Relaxed structures: Fm-3m SrS(100) on P21/m ZrS3(001)

6 cells of SrS(100) on 6 of ZrS3(001), with [011] along [1-20]; the film is strained by +4.5% and −1.4% in the plane and −0.4% along its normal. The learned potential PET-MAD placed the film on the substrate, for up to three pairs of terminations. DFT then relaxed up to 6 Å on each side of the interface, with the rest of the substrate held and the rest of the film rigid, and the same atoms of each slab alone.

The interface (144 S, 36 Sr and 36 Zr atoms), relaxed in r2SCAN+rVV10:
216
Lattice="7.2734 5.1429 0 -7.2734 10.2858 0 0 0 56" pbc="T T F"
S 0.903 1.978 6.967
S -2.727 5.057 6.961
S 0.91 5.057 6.961
S 4.546 5.057 6.961
S -2.734 7.121 6.967
S 0.903 7.121 6.967
S 4.54 7.121 6.967
S -6.364 10.2 6.961
S -2.727 10.2 6.961
S 0.91 10.2 6.961
S -2.734 12.264 6.967
S 0.903 12.264 6.967
Zr -0.911 6.089 8.536
Zr 2.726 6.089 8.536
Zr 6.362 6.089 8.536
Zr -4.548 11.232 8.536
Zr -0.911 11.232 8.536
Zr 2.726 11.232 8.536
S -0.909 3.518 9.449
S 2.727 3.518 9.449
S -4.546 8.661 9.449
S -0.909 8.661 9.449
S 2.727 8.661 9.449
S -0.909 13.804 9.449
S 0.908 0.942 10.4
S -2.728 6.085 10.4
S 0.908 6.085 10.4
S 4.545 6.085 10.4
S -2.728 11.228 10.4
S 0.908 11.228 10.4
Zr 0.909 3.515 11.312
Zr 4.546 3.515 11.312
Zr -2.728 8.658 11.312
Zr 0.909 8.658 11.312
Zr 4.546 8.658 11.312
Zr 0.909 13.801 11.312
S -0.909 2.474 12.872
S 2.727 2.474 12.872
S -0.909 4.537 12.892
S 2.727 4.537 12.892
S 6.364 4.537 12.892
S -4.546 7.617 12.872
S -0.909 7.617 12.872
S 2.727 7.617 12.872
S -4.546 9.68 12.892
S -0.909 9.68 12.892
S 2.727 9.68 12.892
S -0.909 12.76 12.872
S 0.909 1.086 15.911
S 0.909 3.149 15.931
S -2.728 6.229 15.911
S 0.909 6.229 15.911
S 4.546 6.229 15.911
S -2.728 8.292 15.931
S 0.909 8.292 15.931
S 4.546 8.292 15.931
S -2.728 11.371 15.911
S 0.909 11.371 15.911
S -2.728 13.435 15.931
S 0.909 13.435 15.931
Zr -0.909 2.108 17.491
Zr 2.728 2.108 17.491
Zr -4.546 7.251 17.491
Zr -0.909 7.251 17.491
Zr 2.727 7.251 17.491
Zr -0.909 12.394 17.491
S -0.909 4.681 18.388
S 2.727 4.681 18.388
S 6.364 4.681 18.388
S -4.546 9.824 18.388
S -0.909 9.824 18.388
S 2.727 9.824 18.388
S 0.909 2.108 19.361
S -2.728 7.251 19.361
S 0.909 7.251 19.361
S 4.546 7.251 19.361
S -2.728 12.394 19.361
S 0.909 12.394 19.361
Zr -2.728 4.681 20.258
Zr 0.909 4.681 20.258
Zr 4.546 4.681 20.258
Zr -6.364 9.823 20.258
Zr -2.728 9.823 20.258
Zr 0.909 9.823 20.258
S -0.909 3.64 21.818
S 2.728 3.64 21.818
S -0.909 5.703 21.838
S 2.728 5.703 21.838
S 6.364 5.703 21.838
S -4.546 8.783 21.818
S -0.909 8.783 21.818
S 2.727 8.783 21.818
S -4.546 10.846 21.838
S -0.909 10.846 21.838
S 2.727 10.846 21.838
S -0.909 13.925 21.818
S 0.909 2.251 24.858
S -2.728 4.315 24.878
S 0.909 4.315 24.878
S 4.546 4.315 24.878
S -2.728 7.394 24.858
S 0.909 7.394 24.858
S 4.546 7.394 24.858
S -6.364 9.458 24.878
S -2.728 9.458 24.878
S 0.909 9.458 24.878
S -2.728 12.537 24.858
S 0.909 12.537 24.858
Zr -0.909 3.274 26.437
Zr 2.728 3.274 26.437
Zr -4.546 8.417 26.437
Zr -0.909 8.417 26.437
Zr 2.727 8.417 26.437
Zr -0.909 13.56 26.437
S -0.913 5.838 27.346
S 6.37 5.834 27.327
S 2.721 5.858 27.326
S -4.543 10.999 27.339
S -0.904 10.981 27.333
S 2.727 10.996 27.34
S 0.91 3.275 28.306
S 4.548 3.273 28.306
S -2.727 8.416 28.309
S 0.909 8.418 28.312
S 4.543 8.418 28.307
S 0.909 13.557 28.31
Zr 0.907 0.696 29.2
Zr -2.736 5.838 29.212
Zr 4.543 5.844 29.191
Zr 0.915 5.857 29.207
Zr -2.715 10.998 29.203
Zr 0.907 10.984 29.213
S -0.914 1.796 30.673
S 2.731 4.753 30.679
S -0.929 6.926 30.738
S -4.525 9.906 30.713
S 2.732 9.902 30.746
S -0.909 12.074 30.728
S -0.896 4.852 30.848
S -4.551 6.83 30.842
S -0.914 10.007 30.84
S -4.555 11.977 30.848
S 6.36 4.878 30.858
S 2.74 6.813 30.857
Sr 2.309 1.695 34.114
S -0.719 2.122 34.077
Sr 5.952 4.254 34.102
S 2.921 4.698 34.08
Sr -0.119 5.125 34.1
S -3.134 5.56 34.068
Sr 3.514 7.706 34.08
S 0.502 8.13 34.059
Sr -2.532 8.551 34.066
S -5.58 8.975 34.068
Sr 1.104 11.125 34.084
S -1.946 11.542 34.077
Sr -0.724 2.122 37.045
S 5.947 4.264 37.049
Sr 2.918 4.699 37.047
S -0.114 5.123 37.045
Sr -3.144 5.555 37.038
S 3.523 7.697 37.039
Sr 0.493 8.125 37.031
S -2.537 8.552 37.03
Sr -5.567 8.978 37.037
S 1.099 11.124 37.035
Sr -1.932 11.547 37.044
S 2.31 1.696 37.053
Sr 2.311 1.695 40.036
S -0.72 2.124 40.036
Sr 5.947 4.267 40.036
S 2.917 4.695 40.036
Sr -0.114 5.124 40.036
S -3.144 5.552 40.036
Sr 3.523 7.695 40.036
S 0.492 8.124 40.036
Sr -2.538 8.552 40.036
S -5.569 8.981 40.036
Sr 1.098 11.124 40.036
S -1.932 11.552 40.036
S 2.311 1.695 43.037
Sr -0.72 2.124 43.037
S 5.947 4.267 43.037
Sr 2.917 4.695 43.037
S -0.114 5.124 43.037
Sr -3.144 5.552 43.037
S 3.523 7.695 43.037
Sr 0.492 8.124 43.037
S -2.538 8.552 43.037
Sr -5.569 8.981 43.037
S 1.098 11.124 43.037
Sr -1.932 11.552 43.037
Sr 2.318 1.698 46.043
S -0.717 2.125 46.028
Sr 5.955 4.269 46.043
S 2.92 4.697 46.028
Sr -0.107 5.127 46.043
S -3.142 5.554 46.028
Sr 3.53 7.698 46.043
S 0.495 8.125 46.028
Sr -2.531 8.555 46.043
S -5.566 8.982 46.028
Sr 1.106 11.127 46.043
S -1.93 11.554 46.028
S 2.314 1.694 49.014
Sr -0.717 2.122 48.964
S 5.95 4.265 49.014
Sr 2.92 4.694 48.964
S -0.111 5.123 49.014
Sr -3.141 5.551 48.964
S 3.526 7.694 49.014
Sr 0.496 8.122 48.964
S -2.535 8.551 49.014
Sr -5.566 8.979 48.964
S 1.101 11.123 49.014
Sr -1.929 11.551 48.964

The strained slab of Fm-3m SrS(100) alone (36 S and 36 Sr atoms), relaxed in r2SCAN+rVV10:
72
Lattice="7.2734 5.1429 0 -7.2734 10.2858 0 0 0 28" pbc="T T F"
S -0.719 2.126 6.52
S 2.918 4.697 6.52
S -3.143 5.556 6.521
S 0.493 8.127 6.521
S -5.569 8.983 6.521
S -1.931 11.554 6.521
Sr 2.31 1.696 6.572
Sr 5.949 4.267 6.572
Sr -0.112 5.125 6.573
Sr 3.524 7.697 6.573
Sr -2.539 8.553 6.572
Sr 1.098 11.125 6.572
S 2.309 1.699 9.511
Sr -0.719 2.128 9.494
S 5.946 4.271 9.511
Sr 2.918 4.7 9.493
S -0.117 5.128 9.512
Sr -3.145 5.555 9.493
S 3.522 7.699 9.512
Sr 0.49 8.128 9.493
S -2.541 8.557 9.511
Sr -5.57 8.984 9.493
S 1.096 11.127 9.511
Sr -1.934 11.556 9.494
Sr 2.308 1.699 12.502
S -0.723 2.128 12.502
Sr 5.944 4.271 12.502
S 2.914 4.699 12.502
Sr -0.117 5.128 12.502
S -3.147 5.556 12.502
Sr 3.52 7.699 12.502
S 0.489 8.128 12.502
Sr -2.541 8.556 12.502
S -5.572 8.985 12.502
Sr 1.095 11.128 12.502
S -1.935 11.557 12.502
S 2.308 1.699 15.504
Sr -0.723 2.128 15.504
S 5.944 4.271 15.504
Sr 2.914 4.699 15.504
S -0.117 5.128 15.504
Sr -3.147 5.556 15.504
S 3.52 7.699 15.504
Sr 0.489 8.128 15.504
S -2.541 8.556 15.504
Sr -5.572 8.985 15.504
S 1.095 11.128 15.504
Sr -1.935 11.557 15.504
Sr 2.315 1.702 18.509
S -0.72 2.129 18.495
Sr 5.952 4.274 18.509
S 2.916 4.701 18.495
Sr -0.11 5.131 18.509
S -3.145 5.558 18.495
Sr 3.527 7.702 18.509
S 0.492 8.129 18.495
Sr -2.534 8.559 18.509
S -5.569 8.986 18.495
Sr 1.103 11.131 18.509
S -1.933 11.558 18.495
Sr -0.72 2.126 21.43
Sr 2.917 4.698 21.43
Sr -3.144 5.555 21.43
Sr 0.493 8.126 21.43
Sr -5.569 8.983 21.43
Sr -1.932 11.555 21.43
S 2.311 1.698 21.48
S 5.947 4.27 21.48
S -0.114 5.127 21.48
S 3.523 7.698 21.48
S -2.538 8.555 21.48
S 1.098 11.127 21.48
